Relaxed surfaces of MgGa2Se4 (P-42m)

Miller indices refer to the conventional cell with roughly a = 5.4 Å, c = 5.8 Å. A slab's termination, or an adsorbate's site, needn't be the most stable one. Unless it was free, the lattice is the bulk crystal's, which may come from another functional.

A (100) slab (12 Ga, 6 Mg and 24 Se atoms), relaxed in r2SCAN+rVV10:
42
Lattice="7.9143 0 0 0.5054 7.8981 0 0 0 30.5638" pbc="T T F"
Se 0.454 5.585 8.061
Se 4.262 6.262 8.061
Se 7.921 1.915 8.274
Se 4.203 2.034 8.274
Ga 2.105 1.975 9.348
Ga 7.737 4.007 9.56
Mg 4.22 4.311 9.563
Mg 0.495 7.536 9.563
Ga 4.893 7.84 9.56
Se 2.181 0.103 11.031
Se 2.029 3.846 11.031
Se 6.054 0.079 11.286
Se 6.071 3.87 11.286
Ga 6.315 5.924 12.501
Ga 2.105 1.975 12.607
Se 0.491 5.777 13.745
Se 4.224 6.07 13.745
Se 4.18 1.936 13.82
Se 7.944 2.013 13.82
Ga 3.976 0.018 15.282
Ga 8.148 3.931 15.282
Mg 4.136 4.028 15.282
Mg 0.579 7.819 15.282
Se 5.903 0.098 16.744
Se 6.221 3.851 16.744
Se 2.092 4.07 16.819
Se 2.623 7.777 16.819
Ga 6.315 5.924 17.957
Ga 2.105 1.975 18.063
Se 7.954 1.862 19.278
Se 4.17 2.087 19.278
Se 8.178 5.729 19.533
Se 4.452 6.119 19.533
Ga 3.927 0.433 21.004
Ga 0.283 3.516 21.004
Mg 3.848 3.962 21.001
Mg 0.868 7.885 21.001
Ga 6.315 5.924 21.216
Se 6.003 0.116 22.29
Se 6.121 3.833 22.29
Se 1.898 4.045 22.503
Se 2.817 7.802 22.503

A (001) slab (12 Ga, 6 Mg and 24 Se atoms), relaxed in r2SCAN+rVV10:
42
Lattice="5.4146 0 0 0 10.8292 0 0 0 31.6364" pbc="T T F"
Se 3.9 1.525 8.335
Se 1.366 4.138 8.343
Se 4.048 6.691 8.343
Se 1.515 9.305 8.335
Mg 0 0 9.504
Ga 5.306 3.031 9.741
Ga 0.109 7.798 9.741
Ga 2.707 0 9.809
Ga 2.707 5.415 9.832
Se 1.34 1.435 11.237
Se 4.075 9.394 11.237
Se 3.884 3.942 11.421
Se 1.53 6.887 11.421
Mg 0 5.415 12.815
Mg 0 0 12.918
Se 1.443 3.949 14.34
Se 3.972 6.88 14.34
Se 3.928 1.464 14.354
Se 1.487 9.365 14.354
Ga 2.707 0 15.848
Ga 5.405 2.707 15.818
Ga 2.707 5.415 15.789
Ga 0.009 8.122 15.818
Se 1.443 1.465 17.296
Se 3.928 3.95 17.282
Se 1.487 6.879 17.282
Se 3.972 9.364 17.296
Mg 0 5.415 18.718
Mg 0 0 18.822
Se 3.884 1.472 20.215
Se 1.53 9.357 20.215
Se 1.34 3.98 20.4
Se 4.075 6.85 20.4
Ga 2.707 0 21.805
Ga 2.707 5.415 21.827
Ga 5.306 2.383 21.895
Ga 0.109 8.446 21.895
Mg 0 5.415 22.132
Se 1.366 1.277 23.294
Se 3.9 3.89 23.301
Se 1.515 6.939 23.301
Se 4.048 9.552 23.294

A (100) slab (16 Ga, 8 Mg and 32 Se atoms), relaxed in r2SCAN+rVV10 with the first 18 atoms held:
56
Lattice="7.9143 0 0 0.5054 7.8981 0 0 0 35.9784" pbc="T T F"
Mg 0 0 15.282
Ga 3.957 0 15.282
Ga 0.253 3.949 15.282
Mg 4.21 3.949 15.282
Se 5.865 0.098 16.755
Se 6.259 3.851 16.755
Se 2.16 4.047 16.755
Se 2.555 7.8 16.755
Ga 2.105 1.975 17.989
Ga 6.315 5.924 17.989
Se 4.177 1.897 19.223
Se 7.948 2.052 19.223
Se 0.472 5.846 19.223
Se 4.243 6.001 19.223
Mg 0 0 20.697
Ga 3.957 0 20.697
Ga 0.253 3.949 20.697
Mg 4.21 3.949 20.697
Se 0.46 5.581 8.053
Se 4.255 6.266 8.053
Se 7.923 1.911 8.275
Se 4.201 2.038 8.275
Ga 2.105 1.975 9.352
Ga 7.739 4.007 9.555
Mg 4.215 4.318 9.557
Mg 0.5 7.529 9.557
Ga 4.891 7.84 9.555
Se 2.178 0.1 11.034
Se 2.032 3.849 11.034
Se 6.056 0.072 11.276
Se 6.069 3.878 11.276
Ga 6.315 5.924 12.506
Ga 2.105 1.975 12.606
Se 4.195 1.888 13.794
Se 7.93 2.061 13.794
Se 0.484 5.819 13.767
Se 4.232 6.028 13.767
Se 5.856 0.116 22.185
Se 6.268 3.833 22.185
Se 2.134 4.06 22.211
Se 2.581 7.787 22.211
Ga 6.315 5.924 23.373
Ga 2.105 1.975 23.472
Se 7.962 1.859 24.703
Se 4.163 2.09 24.703
Se 8.181 5.731 24.944
Se 4.449 6.116 24.944
Ga 3.927 0.431 26.423
Ga 0.283 3.518 26.423
Mg 3.841 3.968 26.421
Mg 0.874 7.88 26.421
Ga 6.315 5.924 26.626
Se 6.006 0.114 27.704
Se 6.118 3.836 27.704
Se 1.895 4.051 27.925
Se 2.821 7.796 27.925
